Relaxed surfaces of Zr5Sn3 (P63/mcm)

Miller indices refer to the conventional cell with roughly a = 8.4 Å, c = 5.7 Å. A slab's termination, or an adsorbate's site, needn't be the most stable one. Unless it was free, the lattice is the bulk crystal's, which may come from another functional.

A (0001) slab (12 Sn and 20 Zr atoms), relaxed in PBEsol:
32
Lattice="8.4415 0 0 -4.2207 7.3105 0 0 0 26.4545" pbc="T T F"
Zr 4.221 2.437 7.629
Sn 1.624 2.911 8.751
Sn -2.512 4.449 8.751
Sn 0.888 7.262 8.751
Zr 2.011 0.021 9.188
Zr 7.417 1.731 9.188
Zr 3.234 5.558 9.188
Zr 0 4.874 10.191
Zr 4.221 2.437 10.337
Zr 6.367 0.012 11.757
Zr 1.047 1.791 11.757
Sn -1.64 2.908 11.825
Sn 2.523 4.436 11.825
Zr 5.248 5.508 11.757
Sn -0.883 7.277 11.825
Zr 4.221 2.437 13.185
Zr 0 4.874 13.269
Sn 5.103 0.033 14.63
Sn 1.698 2.874 14.63
Sn 5.861 4.403 14.63
Zr -1.027 1.802 14.698
Zr 3.174 5.52 14.698
Zr -2.147 7.299 14.698
Zr 0 4.874 16.117
Zr 4.221 2.437 16.264
Zr 0.987 1.752 17.267
Zr -3.197 5.58 17.267
Zr 2.21 7.289 17.267
Sn 3.333 0.049 17.703
Sn 6.733 2.862 17.703
Sn 2.597 4.4 17.703
Zr 0 4.874 18.826

A (0001) slab (12 Sn and 20 Zr atoms), relaxed in PBEsol with the first 16 atoms held:
32
Lattice="8.4415 0 0 -4.2207 7.3105 0 0 0 25.0227" pbc="T T F"
Zr 4.221 2.437 10.364
Zr 0 4.874 10.364
Sn 3.308 0 11.795
Zr 6.355 0 11.795
Zr 1.043 1.807 11.795
Sn -1.654 2.864 11.795
Sn 2.567 4.446 11.795
Zr -3.177 5.503 11.795
Zr 4.221 2.437 13.227
Zr 0 4.874 13.227
Zr 2.087 0 14.659
Sn 5.134 0 14.659
Zr -1.043 1.807 14.659
Sn 1.654 2.864 14.659
Sn -2.567 4.446 14.659
Zr 3.177 5.503 14.659
Zr 4.221 2.437 7.603
Zr 0 4.874 7.603
Sn 5.13 0 8.779
Sn 1.656 2.868 8.779
Sn -2.565 4.442 8.779
Zr 2.076 0 9.148
Zr -1.038 1.798 9.148
Zr 3.183 5.513 9.148
Zr 4.221 2.437 16.293
Zr 0 4.874 16.293
Zr 6.397 0 17.3
Zr 1.022 1.77 17.3
Zr -3.199 5.54 17.3
Sn 3.305 0 17.657
Sn -1.652 2.862 17.657
Sn 2.568 4.448 17.657

A (10-12) slab (24 Sn and 40 Zr atoms), relaxed in PBEsol:
64
Lattice="8.4415 0 0 0 15.7028 0 0 0 25.0886" pbc="T T F"
Sn 1.652 5.152 7.545
Sn 2.568 13.004 7.545
Zr 8.371 7.433 8.111
Zr 4.292 15.284 8.111
Sn 5.18 2.436 8.269
Sn 7.482 10.287 8.269
Zr 7.714 3.874 8.588
Zr 4.948 11.726 8.588
Zr 2.173 2.603 8.761
Zr 2.048 10.455 8.761
Zr 4.32 5.186 8.891
Zr 8.342 13.038 8.891
Sn 2.603 7.642 9.335
Sn 1.618 15.494 9.335
Zr 7.37 0.86 9.434
Zr 5.292 8.712 9.434
Sn 6.794 6.246 10.195
Sn 5.868 14.098 10.195
Zr 4.159 0.822 10.692
Zr 1.068 5.308 10.666
Zr 0.061 8.673 10.692
Zr 3.152 13.16 10.666
Sn 3.349 3.639 11.246
Sn 0.872 11.49 11.246
Zr 6.332 3.569 11.262
Zr 6.331 11.421 11.262
Zr 4.207 6.462 11.611
Zr 0.014 14.314 11.611
Zr 0.931 2.061 11.729
Zr 3.29 9.912 11.729
Sn 6.716 0.894 12.319
Sn 5.946 8.746 12.319
Sn 1.725 7.461 12.769
Sn 2.496 15.313 12.769
Zr 7.511 6.295 13.36
Zr 5.152 14.146 13.36
Zr 4.234 1.893 13.477
Zr 8.428 9.745 13.477
Sn 5.092 4.717 13.843
Zr 2.11 4.786 13.827
Zr 2.111 12.638 13.827
Sn 7.57 12.568 13.843
Zr 7.373 3.047 14.423
Zr 4.282 7.534 14.397
Zr 5.289 10.899 14.423
Zr 8.38 15.385 14.397
Sn 1.648 2.109 14.894
Sn 2.573 9.961 14.894
Zr 1.071 7.495 15.655
Zr 3.15 15.347 15.655
Sn 5.839 0.713 15.754
Sn 6.824 8.565 15.754
Zr 4.122 3.169 16.198
Zr 0.099 11.021 16.198
Zr 6.268 5.752 16.327
Zr 6.394 13.604 16.327
Zr 0.727 4.481 16.501
Zr 3.493 12.333 16.501
Sn 3.261 5.92 16.82
Sn 0.96 13.771 16.82
Zr 0.071 0.923 16.978
Zr 4.15 8.774 16.978
Sn 6.789 3.203 17.543
Sn 5.873 11.055 17.543

A (10-10) slab (12 Sn and 20 Zr atoms), relaxed in PBEsol:
32
Lattice="5.7273 0 0 0 8.4415 0 0 0 28.0394" pbc="T T F"
Sn 1.432 2.564 7.442
Sn 4.295 5.877 7.442
Zr 0 0 7.948
Zr 2.864 0 7.948
Zr 4.295 3.198 8.586
Zr 1.432 5.243 8.586
Sn 4.295 0.929 10.362
Zr 1.432 2.142 10.372
Zr 4.295 6.299 10.372
Sn 1.432 7.513 10.362
Zr 4.295 3.188 12.169
Zr 1.432 5.253 12.169
Zr 0 0 12.795
Zr 2.864 0 12.795
Sn 1.432 2.568 13.23
Sn 4.295 5.874 13.23
Sn 4.295 1.653 14.809
Sn 1.432 6.789 14.809
Zr 0 4.221 15.244
Zr 2.864 4.221 15.244
Zr 1.432 1.032 15.87
Zr 4.295 7.409 15.87
Zr 4.295 2.079 17.667
Sn 1.432 3.292 17.678
Sn 4.295 5.15 17.678
Zr 1.432 6.363 17.667
Zr 1.432 1.022 19.454
Zr 4.295 7.419 19.454
Zr 0 4.221 20.092
Zr 2.864 4.221 20.092
Sn 4.295 1.657 20.597
Sn 1.432 6.785 20.597

A (11-22) slab (30 Sn and 50 Zr atoms), relaxed in PBEsol:
80
Lattice="10.201 0 0 0 14.6211 0 0 0 25.8231" pbc="T T F"
Sn 6.63 0 7.467
Sn 6.043 4.443 7.81
Sn 6.043 10.178 7.81
Zr 1.72 1.852 7.916
Zr 1.72 12.769 7.916
Zr 8.133 2.435 8.075
Zr 8.133 12.186 8.075
Sn 0.209 4.439 8.208
Zr 3.136 4.752 8.18
Zr 3.136 9.869 8.18
Sn 0.209 10.182 8.208
Zr 5.836 7.311 8.431
Sn 9.787 0 8.643
Zr 4.838 1.826 8.843
Zr 4.838 12.795 8.843
Zr 0.336 7.311 8.867
Sn 3.187 7.311 9.725
Zr 8.205 5.471 9.92
Zr 8.205 9.15 9.92
Zr 9.922 2.416 10.432
Sn 2.685 2.9 10.417
Sn 2.685 11.721 10.417
Zr 9.922 12.205 10.432
Zr 2.318 0 10.464
Zr 7.284 0 10.496
Zr 4.81 4.931 10.546
Zr 4.81 9.69 10.546
Sn 6.978 2.859 10.766
Sn 6.978 11.762 10.766
Zr 1.365 5.484 11.153
Zr 1.365 9.137 11.153
Sn 6.415 7.311 11.314
Sn 9.96 0 12.163
Zr 4.797 1.778 12.36
Zr 4.797 12.844 12.36
Sn 9.339 4.406 12.619
Sn 9.339 10.215 12.619
Zr 9.107 7.311 12.83
Zr 1.331 2.404 12.912
Zr 6.431 4.836 12.912
Zr 6.431 9.785 12.912
Zr 1.331 12.217 12.912
Zr 3.756 7.311 12.993
Sn 3.523 4.406 13.204
Sn 3.523 10.215 13.204
Zr 8.065 1.778 13.463
Zr 8.065 12.844 13.463
Sn 2.902 0 13.66
Sn 6.447 7.311 14.509
Zr 1.296 5.484 14.67
Zr 1.296 9.137 14.67
Sn 5.884 2.859 15.057
Sn 5.884 11.762 15.057
Zr 5.578 0 15.327
Zr 8.052 4.931 15.277
Zr 8.052 9.69 15.277
Zr 0.344 0 15.359
Zr 2.94 2.416 15.392
Sn 10.177 2.9 15.406
Sn 10.177 11.721 15.406
Zr 2.94 12.205 15.392
Zr 4.657 5.471 15.903
Zr 4.657 9.15 15.903
Sn 9.675 7.311 16.099
Zr 8.024 1.826 16.98
Zr 2.325 7.311 16.956
Zr 8.024 12.795 16.98
Sn 3.075 0 17.18
Zr 7.026 7.311 17.393
Sn 2.452 4.439 17.615
Zr 9.726 4.752 17.643
Zr 9.726 9.869 17.643
Sn 2.452 10.182 17.615
Zr 4.729 2.435 17.748
Zr 4.729 12.186 17.748
Zr 0.941 1.852 17.907
Zr 0.941 12.769 17.907
Sn 6.819 4.443 18.013
Sn 6.819 10.178 18.013
Sn 6.232 0 18.356
